Relaxed structures: amorphous In55Zn24Sn21 oxide

A learned potential made each cell by melting and quenching, and DFT then relaxed it at 0 K.

A cell of the glass, with its volume free (In22O59Sn8Zn10), relaxed in r2SCAN+rVV10:
99
Lattice="10.7652 0 0 0 10.7652 0 0 0 10.7652" pbc="T T T"
O 1.516 10.447 0.117
In 10.604 9.182 0.365
In 5.93 3.266 0.519
In 2.916 4.214 0.483
Zn 6.063 8.483 0.463
Zn 8.345 6.472 0.798
Sn 0.628 1.47 0.913
O 2.388 7.907 1
O 9.677 0.331 1.097
O 4.108 0.727 1.087
O 7.057 1.619 1.247
O 7.532 4.526 1.187
O 7.438 9.693 1.185
O 9.998 2.892 1.345
O 1.422 5.509 1.347
O 4.531 4.098 1.743
In 2.916 9.856 1.675
O 1.94 2.866 1.864
O 4.904 8.991 1.942
In 5.773 0.166 2.313
O 9.491 5.859 2.335
O 10.477 8.7 2.437
O 7.127 7.041 2.481
O 1.37 0.521 2.601
In 0.134 4.317 2.667
Zn 8.444 8.618 2.692
In 8.682 1.549 2.769
In 1.94 7.102 2.998
Sn 7.807 5.113 3.184
Zn 5.42 7.596 3.261
Zn 4.45 4.689 3.523
O 2.545 9.048 3.542
Sn 2.435 1.932 3.664
O 7.168 0.449 3.816
O 4.303 0.994 3.761
O 8.909 3.395 3.818
O 3.884 6.51 3.977
O 0.781 5.792 4.127
In 0.39 10.012 4.065
O 6.22 4.359 4.196
O 9.889 0.899 4.393
O 0.792 3.008 4.361
O 8.726 8.909 4.626
O 3.441 3.432 4.651
O 5.674 8.783 4.752
O 8.245 5.869 5.02
In 3.871 9.878 5.006
O 2.111 0.462 5.145
In 9.835 7.1 5.098
O 0.744 8.296 5.192
Zn 5.009 2.035 5.355
Sn 7.216 9.984 5.523
Sn 9.785 2.585 5.584
In 1.776 4.535 5.583
Zn 4.005 6.903 6.013
O 5.425 0.218 6.165
In 6.752 4.811 6.187
O 10.691 4.278 6.562
O 8.215 0.61 6.683
O 8.274 3.395 6.719
O 2.274 6.216 6.691
O 3.405 8.674 6.748
O 5.544 3.031 6.917
In 1.84 0.808 7.141
Sn 1.358 8.031 7.122
O 10.691 1.715 7.249
O 2.359 2.994 7.175
O 5.011 5.671 7.263
O 10.146 7.213 7.317
O 6.999 8.921 7.341
Zn 9.36 5.205 7.572
O 0.674 9.881 7.555
O 7.69 6.082 7.742
Zn 9.714 0.058 7.809
In 7.19 2.076 7.997
In 5.242 9.916 8.016
In 3.924 3.994 8.057
O 3.534 0.389 8.191
In 0.645 3.36 8.466
In 8.484 7.967 8.535
In 6.201 5.781 9.148
O 1.601 7.645 9.145
O 6.349 0.531 9.31
O 6.84 3.804 9.447
O 9.972 4.61 9.425
O 2.055 4.785 9.373
O 8.792 1.862 9.517
O 9.173 9.801 9.451
O 4.676 8.898 9.782
O 4.212 3.026 9.93
In 3.355 1.097 10.029
O 1.433 2.112 9.961
Sn 3.326 7.526 10.062
O 4.389 5.894 10.229
In 0.547 6.032 10.227
O 7.151 7.293 10.186
Sn 7.984 0.336 10.549
O 9.788 7.377 10.461
Zn 8.758 3.561 10.573

A cell of the glass, with its volume free (In22O59Sn8Zn10), relaxed in r2SCAN+rVV10:
99
Lattice="10.8662 0 0 0 10.8662 0 0 0 10.8662" pbc="T T T"
O 6.047 10.269 0.155
O 6.665 4.431 0.331
O 0.613 7.526 0.271
O 3.985 5.654 0.424
In 10.802 10.486 0.424
In 5.677 1.461 0.499
O 6.23 7.567 0.538
O 1.408 4.535 0.743
O 10.576 1.725 0.754
O 3.575 2.098 1.021
Zn 3.235 3.969 1.03
Zn 2.102 6.505 1.059
Sn 4.797 8.817 1.197
O 9.316 9.237 1.356
Zn 7.883 3.336 1.596
In 5.829 5.794 1.585
O 1.323 10.381 1.996
O 3.241 7.79 2.057
O 4.127 10.507 2.104
In 10.221 7.609 2.2
Zn 0.448 4.361 2.438
O 6.314 1.613 2.512
In 2.567 1.089 2.605
Zn 10.286 1.823 2.624
O 9.447 3.727 2.805
O 6.327 9.117 2.798
O 0.854 6.187 2.851
O 3.77 4.221 3.031
O 6.868 4.369 3.09
O 1.228 2.644 3.205
O 8.467 6.777 3.207
O 5.195 6.565 3.409
In 2.353 9.045 3.438
Sn 5.554 10.787 3.574
In 5.384 3.059 3.814
O 9.64 0.77 4.045
O 0.23 8.483 3.994
O 4.134 1.375 4.181
Sn 8.524 4.999 4.222
Sn 3.517 5.773 4.247
In 6.755 7.655 4.25
O 1.81 0.116 4.592
O 4.197 9.489 4.675
Zn 0.63 6.666 4.82
O 7.01 0.219 4.949
O 2.505 7.381 4.963
In 10.749 10.213 4.993
In 1.649 2.698 5.206
O 10.183 5.425 5.328
O 2.134 4.705 5.487
In 8.64 1.663 5.581
O 8.182 3.618 5.689
O 7.324 6.068 5.69
O 5.294 3.285 5.855
In 3.451 0.089 5.961
O 4.504 5.927 5.982
O 6.106 8.389 6.149
O 10.774 2.433 6.345
In 4.038 7.893 6.534
O 8.627 8.78 6.704
O 2.707 1.836 6.841
Sn 6.055 4.862 6.806
Sn 6.989 10.16 6.752
O 0.139 10.477 6.987
O 5.269 0.377 7.148
In 9.886 4.248 7.065
O 8.193 0.755 7.373
In 2.372 5.085 7.578
O 3.256 9.539 7.585
In 4.735 2.37 7.788
Sn 7.607 7.368 7.773
In 0.866 1.231 7.948
O 8.531 5.483 8.132
O 6.624 3.455 8.194
O 5.979 6.327 8.25
Zn 9.916 9.351 8.16
O 4.108 4.292 8.297
O 3.109 6.913 8.304
O 0.318 7.89 8.279
O 0.508 4.954 8.443
O 6.679 9.203 8.564
O 9.46 2.911 8.83
In 4.855 10.095 9.048
In 2.001 8.611 9.18
Zn 8.568 1.199 9.253
O 1.65 2.538 9.298
Zn 4.49 5.963 9.473
O 8.61 7.657 9.511
O 4.508 1.249 9.577
Sn 7.886 4.09 9.63
In 10.356 6.498 9.62
O 9.303 10.376 9.743
O 1.431 10.673 9.71
Zn 2.66 1.258 10.328
In 0.123 3.43 10.348
O 3.746 8.887 10.322
O 7.591 2.16 10.704
O 9.451 4.871 10.76
In 7.781 9.069 10.782

A cell of the glass, with its volume free (In22O60Sn9Zn9), relaxed in r2SCAN+rVV10:
100
Lattice="10.896 0 0 0 10.896 0 0 0 10.896" pbc="T T T"
O 6.456 2.729 0.05
O 3.75 8.541 0.004
O 1.968 5.463 0.116
In 2.1 1.583 0.17
O 10.008 5.364 0.32
O 8.536 10.616 0.417
O 4.891 5.575 0.582
Sn 10.363 9.736 0.676
In 8.029 1.631 0.908
O 6.573 8.513 0.944
O 1.126 8.712 1.019
Zn 4.879 10.091 0.981
O 1.074 3.158 1.144
O 0.38 0.599 1.297
O 3.579 0.67 1.327
In 4.986 3.761 1.623
In 4.788 7.361 1.643
In 1.904 4.993 2.149
O 9.131 2.948 2.19
In 9.666 5.054 2.326
Zn 7.989 8.095 2.274
O 9.66 9.163 2.465
O 7.245 0.919 2.73
Sn 0.109 2.104 2.678
O 2.942 6.829 2.659
O 4.478 9.343 2.703
O 8.205 6.302 2.93
Zn 1.234 8.05 2.871
O 6.564 3.857 2.974
O 0.335 6.369 2.951
O 3.478 4.028 3.173
In 2.924 10.843 3.179
Zn 8.588 10.463 3.395
O 0.36 3.938 3.509
O 5.588 6.806 3.542
O 1.642 1.495 3.867
Sn 7.786 2.477 3.877
O 9.614 1.216 4.079
O 7.477 8.996 4.076
O 1.606 9.467 4.085
Sn 6.976 5.505 4.284
In 3.841 6.016 4.496
In 5.433 9.037 4.556
Zn 0.435 5.581 4.703
Zn 2.374 3.18 4.821
O 8.531 4.143 4.775
O 3.921 10.612 5.094
O 5.416 4.753 5.385
O 6.731 1.939 5.516
O 2.265 5.195 5.531
O 3.954 7.874 5.581
In 10.816 0.855 5.761
O 7.128 6.709 5.938
Sn 2.514 9.276 5.89
In 8.04 8.538 6.099
O 0.732 2.803 6.182
O 9.563 9.972 6.212
O 3.747 2.432 6.37
O 10.545 5.7 6.371
O 6.362 9.918 6.406
Zn 4.647 0.431 6.737
Sn 5.608 3.286 6.721
In 9.629 3.868 6.691
O 1.199 8.086 6.752
O 1.457 10.877 6.808
In 7.63 0.591 7.023
O 9.38 1.744 7.192
O 7.481 3.996 7.426
In 1.5 6.088 7.387
In 2.1 2.48 7.735
O 3.567 9.773 7.764
O 5.848 1.583 7.941
In 6.658 6.085 7.853
O 8.839 7.625 7.924
In 10.492 8.913 7.859
O 5.121 4.619 8.256
O 2.001 4.399 8.58
O 9.817 4.601 8.724
O 8.368 10.446 8.697
Zn 1.933 10.589 8.699
O 3.257 6.952 8.796
O 6.311 8.033 8.794
Sn 4.467 8.589 9.04
Zn 9.902 1.002 9.078
O 0.395 7.124 9.087
O 3.139 1.11 9.173
O 0.756 2.033 9.37
In 7.833 3.74 9.502
O 0.229 10.133 9.507
Sn 9.415 6.477 9.594
O 7.522 5.767 9.744
In 3.731 4.98 9.788
In 5.042 1.57 9.888
In 0.369 4 10.149
Sn 7.457 9.305 10.117
O 5.622 10.399 10.067
O 9.146 2.373 10.236
In 1.884 7.457 10.527
O 9.147 8.219 10.63
O 3.795 3.071 10.851

A cell of the glass, with its volume free (In22O59Sn8Zn10), relaxed in r2SCAN+rVV10:
99
Lattice="10.9308 0 0 0 10.9308 0 0 0 10.9308" pbc="T T T"
In 10.929 2.483 0.154
O 6.637 9.875 0.352
Zn 7.757 1.159 0.484
Sn 8.264 4.475 0.647
In 4.426 5.961 0.641
Zn 10.035 9.898 0.686
Zn 1.547 0.022 0.833
In 7.605 7.963 0.89
In 4.907 10.837 0.879
O 2.24 6.171 0.97
O 5.894 1.757 1.244
O 10.232 4.132 1.199
O 5.714 7.345 1.575
O 1.429 1.925 1.746
O 8.481 6.246 1.746
O 4.244 4.073 1.778
In 0.421 5.506 2.122
O 8.758 0.993 2.181
O 8.98 9.032 2.185
O 0.605 10.155 2.377
O 7.473 3.914 2.483
Zn 2.582 3.263 2.631
O 4.287 9.944 2.618
O 0.694 7.42 2.755
In 5.466 2.987 3.147
Zn 8.093 10.477 3.319
In 0.34 0.973 3.447
In 5.333 8.325 3.392
O 1.705 4.659 3.608
Sn 10.519 8.836 3.601
In 8.492 2.408 3.738
Sn 8.204 5.587 3.687
O 3.662 2.034 3.757
Zn 3.366 0.052 3.861
O 10.132 5.414 3.921
O 3.998 6.955 4.142
O 6.608 1.584 4.225
In 2.026 6.696 4.293
O 6.764 6.831 4.273
O 10.432 2.536 4.374
O 6.832 9.529 4.473
O 9.775 10.541 4.541
O 1.74 0.611 4.947
O 5.155 4.063 5.016
O 8.127 4.074 5.021
O 9.245 7.776 4.996
O 1.177 8.582 5.016
In 0.165 4.188 5.422
In 5.123 6.012 5.649
O 4.06 10.683 5.678
In 6.12 0.13 5.848
In 3.302 1.945 5.901
Sn 7.449 7.977 5.981
O 1.169 5.937 6.085
In 6.685 3.199 6.181
O 5.423 8.158 6.337
In 10.803 7.491 6.441
In 1.822 10.047 6.438
Zn 9.476 10.808 6.546
O 7.813 1.311 6.56
O 2.026 3.4 6.734
O 7.069 6.086 6.767
O 5.139 1.878 6.912
O 7.83 9.548 7.232
O 10.019 3.861 7.284
O 10.89 9.423 7.298
O 4.081 6.08 7.479
O 2.323 0.842 7.735
O 10.305 1.054 7.843
Zn 0.824 2.242 7.905
O 9.593 7.014 7.999
O 2.821 9.013 8.084
Sn 4.598 7.924 8.194
In 8.776 2.28 8.336
O 6.976 3.51 8.278
In 2.622 4.766 8.273
Zn 5.966 1.712 8.623
O 5.237 9.96 8.556
In 10.459 5.223 8.782
In 7.122 5.634 8.789
O 1.331 6.314 8.93
Zn 10.254 8.638 8.983
Sn 3.434 10.779 8.999
O 6.439 7.649 9.169
Sn 7.166 9.65 9.223
O 7.462 0.725 9.411
O 0.837 3.53 9.445
O 4.496 1.354 9.885
O 3.822 4.549 9.924
O 8.821 5.553 9.994
O 3.893 7.521 10.107
O 8.77 8.938 10.234
Sn 1.947 7.473 10.433
O 8.729 2.722 10.564
O 0.465 8.677 10.583
O 10.867 0.475 10.763
O 6.359 4.83 10.804
In 4.929 3.16 10.893
O 3.075 10.244 10.891

A cell of the glass, with its volume free (In22O59Sn8Zn10), relaxed in r2SCAN+rVV10:
99
Lattice="10.7743 0 0 0 10.7743 0 0 0 10.7743" pbc="T T T"
In 1.084 6.264 0.009
In 9.93 1.131 0.131
Sn 8.736 6.929 0.169
O 2.799 8.963 0.2
O 0.345 10.234 0.188
O 4.749 4.072 0.303
O 3.086 1.318 0.394
Sn 1.85 2.828 0.403
Zn 4.895 2.214 0.601
In 7.114 9.97 0.86
Zn 6.467 4.835 0.954
O 10.548 7.518 1.118
O 7.749 3.224 1.168
Sn 3.983 7.528 1.208
O 0.087 2.631 1.374
O 6.049 0.927 1.46
O 2.469 6.199 1.528
O 8.033 8.287 1.534
In 9.51 4.191 1.709
In 1.171 9.261 1.848
O 8.774 0.578 1.943
O 8.207 5.839 1.938
O 5.409 8.852 1.946
O 5.294 6.135 2.079
O 2.698 3.386 2.265
Sn 7.376 1.886 2.623
O 1.167 0.348 2.847
O 2.935 8.536 2.81
Zn 6.558 7.459 2.899
Zn 1.678 4.916 2.99
O 10.629 5.281 3.137
In 9.451 7.198 3.195
Zn 10.13 0.539 3.262
In 4.336 4.706 3.34
Zn 4.379 9.801 3.303
O 5.991 3.228 3.381
O 4.155 0.845 3.747
O 0.31 8.403 3.77
In 2.307 1.746 3.856
O 8.752 2.952 3.949
Zn 2.114 7.567 4.259
O 7.754 8.052 4.324
O 6.941 0.71 4.396
O 2.786 5.782 4.505
O 1.277 3.329 4.672
In 7.152 4.48 4.698
O 5.605 5.848 4.717
O 8.802 5.682 4.896
O 9.698 0.137 5.031
Sn 5.339 1.858 5.042
O 3.925 3.28 4.987
O 4.801 9.02 5.112
In 10.305 4.249 5.184
Zn 6.809 9.58 5.261
In 0.349 9.579 5.648
O 1.977 0.328 5.773
In 8.545 1.661 5.826
O 6.799 2.98 6.117
O 2.093 8.337 6.114
In 2.517 4.311 6.211
In 4.623 6.924 6.228
In 8.26 7.065 6.382
Sn 3.548 9.905 6.564
O 4.801 0.784 6.657
O 10.047 8.097 6.728
O 10.19 2.665 6.776
O 0.626 5.114 6.859
O 7.242 8.788 7.006
Zn 0.901 6.987 7.209
O 7.85 0.522 7.343
O 6.36 6.318 7.414
In 1.095 1.41 7.525
O 3.41 5.708 7.529
O 8.819 5.311 7.585
O 2.572 2.826 7.69
O 4.396 8.46 7.683
O 0.054 10.384 7.885
Zn 4.306 2.172 7.972
In 8.873 9.637 8.116
O 5.316 3.887 8.383
Sn 7.134 4.715 8.436
O 2.732 10.597 8.408
In 10.214 4.013 8.527
In 6.124 7.93 8.827
In 7.108 1.413 8.988
O 8.215 3.142 9.07
O 1.041 7.376 9.077
In 1.266 9.365 9.341
Sn 3.987 5.036 9.404
O 8.321 8.047 9.358
O 5.168 1.417 9.519
O 0.437 2.289 9.538
O 8.359 0.115 10.028
O 2.11 4.491 10.032
O 5.841 9.555 10.033
O 7.136 5.815 10.148
O 4.51 6.843 10.096
In 4.02 10.486 10.094
O 10.02 5.192 10.489
